Relaxed point defects in ZnCd4O5 (I4/m)

Each is one defect in a periodic cell, named by the atoms that it adds and removes. Nearby atoms may have rearranged, and its site needn't be the most stable one. Unless it was free, the lattice is the bulk crystal's, which may come from another functional.

One Zn vacancy (Cd64O80Zn15, charge -2), relaxed in r2SCAN:
159
Lattice="7.2986 -7.2986 -9.3019 -7.2986 -7.2986 -9.3019 7.2986 7.2986 -9.3019" pbc="T T T"
Cd 4.377 -5.818 -23.263
Cd 8.78 -4.377 -23.263
O 5.172 -7.956 -23.244
O 6.641 -5.171 -23.243
O 2.998 -8.895 -20.922
Cd 5.118 -8.016 -20.933
Cd 2.173 -6.587 -20.943
O 4.301 -5.71 -20.926
Cd 6.582 -5.118 -20.932
O 8.887 -4.301 -20.926
Zn 3.634 -3.646 -20.924
Zn 10.952 -3.634 -20.924
O 5.703 -2.998 -20.921
Cd 8.01 -2.173 -20.943
Cd 1.471 -11.731 -18.604
O 3.642 -10.921 -18.604
O 0.651 -9.285 -18.603
Cd 2.921 -8.782 -18.604
O 5.281 -7.928 -18.604
O 2.098 -6.651 -18.604
Cd 4.373 -5.817 -18.604
O 6.669 -5.281 -18.604
Cd 1.491 -4.42 -18.604
Cd 8.781 -4.373 -18.603
O 3.675 -3.642 -18.604
Cd 5.815 -2.921 -18.604
O 0.708 -2.32 -18.605
O 7.947 -2.097 -18.604
Cd 2.866 -1.471 -18.604
Cd 10.178 -1.492 -18.604
O 5.313 -0.651 -18.604
O 12.277 -0.708 -18.604
Cd -0.7 -12.461 -16.322
O 1.598 -11.596 -16.28
O -1.602 -10.292 -16.256
Cd 0.703 -9.485 -16.291
O 2.998 -8.895 -16.286
Cd 5.118 -8.016 -16.275
O 0 -7.299 -16.269
Cd 2.173 -6.587 -16.264
O 4.301 -5.71 -16.281
Cd -0.703 -5.113 -16.291
Cd 6.581 -5.117 -16.274
O 1.602 -4.305 -16.257
O 8.887 -4.301 -16.281
Zn 3.634 -3.646 -16.284
Zn 10.952 -3.634 -16.283
O -1.597 -3.002 -16.28
O 5.703 -2.997 -16.286
Cd 8.011 -2.173 -16.264
Cd 0.7 -2.136 -16.323
O 3.002 -1.598 -16.28
O 10.293 -1.602 -16.256
Cd 5.113 -0.703 -16.291
Cd 12.461 -0.7 -16.323
O 7.299 0 -16.269
Cd 2.136 0.7 -16.323
Cd 9.485 0.703 -16.291
O 4.305 1.602 -16.256
O 11.595 1.599 -16.28
O 0 0 -15.951
Cd -1.474 -10.234 -13.952
O 0.655 -9.349 -13.963
Cd 2.935 -8.773 -13.953
O 5.172 -7.956 -13.964
Zn 0 -7.299 -13.953
Cd -2.935 -5.825 -13.953
O -0.654 -5.249 -13.964
O 6.641 -5.171 -13.964
Cd 1.474 -4.364 -13.953
O 3.65 -3.649 -13.953
Cd -1.481 -2.922 -13.962
Cd 5.825 -2.935 -13.953
Cd 2.922 -1.481 -13.962
Cd 10.234 -1.475 -13.952
O 5.249 -0.654 -13.963
Zn 7.299 0 -13.952
O 9.349 0.654 -13.963
Cd 4.364 1.474 -13.952
Cd 8.773 2.935 -13.953
O -2.05 -7.953 -13.942
O 2.05 -6.644 -13.942
Cd 4.377 -5.818 -13.944
Cd 8.78 -4.377 -13.944
O 0.658 -2.128 -13.942
O 7.953 -2.05 -13.942
Zn 0 0 -13.924
O 2.128 0.658 -13.942
O 6.644 2.05 -13.942
O 0 -0.001 -11.753
O -4.296 -8.897 -11.626
O 2.994 -8.901 -11.649
Cd -2.186 -8.002 -11.614
Cd 5.163 -7.998 -11.583
O 0 -7.299 -11.636
Cd -5.163 -6.599 -11.583
Cd 2.186 -6.596 -11.615
O -2.994 -5.697 -11.649
O 4.297 -5.7 -11.625
Cd 6.599 -5.163 -11.583
Cd -0.712 -5.126 -11.641
O 1.596 -4.301 -11.62
O 8.896 -4.297 -11.625
Zn -3.653 -3.665 -11.622
Zn 3.665 -3.653 -11.622
O -1.588 -2.998 -11.625
O 5.696 -2.994 -11.649
Cd 0.718 -2.181 -11.631
Cd 8.002 -2.186 -11.615
O 2.998 -1.588 -11.625
Cd 5.125 -0.712 -11.641
O 7.299 0 -11.636
Cd 2.181 0.717 -11.631
O 4.301 1.596 -11.619
Cd 6.596 2.186 -11.615
O 8.901 2.993 -11.649
O 5.701 4.297 -11.625
Cd 7.999 5.162 -11.584
Zn 0 -7.299 -9.302
O -4.978 -6.591 -9.302
O 1.986 -6.648 -9.302
Cd -2.879 -5.807 -9.302
Cd 4.433 -5.828 -9.301
O -0.648 -5.201 -9.302
O 6.591 -4.979 -9.301
Cd 1.483 -4.377 -9.302
O 3.624 -3.657 -9.301
Cd -1.482 -2.926 -9.302
Cd 5.807 -2.879 -9.301
O 0.629 -2.018 -9.302
Cd 2.926 -1.482 -9.302
O 5.201 -0.648 -9.302
Zn 0 0 -9.301
Zn 7.299 0 -9.302
O 2.018 0.629 -9.302
Cd 4.377 1.484 -9.302
O 6.648 1.986 -9.302
O 3.657 3.623 -9.302
Cd 5.828 4.433 -9.302
Cd -0.712 -5.126 -6.962
O 1.595 -4.301 -6.984
Zn -3.652 -3.665 -6.982
Zn 3.665 -3.653 -6.981
O -1.588 -2.998 -6.979
Cd 0.718 -2.181 -6.973
O 2.998 -1.588 -6.979
Cd 5.126 -0.711 -6.962
Cd 2.181 0.718 -6.973
O 4.301 1.596 -6.984
O 0 0 -6.851
O -3.649 -3.649 -4.651
O 3.65 -3.649 -4.651
O 0.658 -2.128 -4.662
Zn 0 0 -4.68
O 2.128 0.657 -4.662
O 3.65 3.649 -4.651
Cd -1.481 -2.922 -4.642
Cd 2.922 -1.481 -4.642
O 0.001 0 -2.652
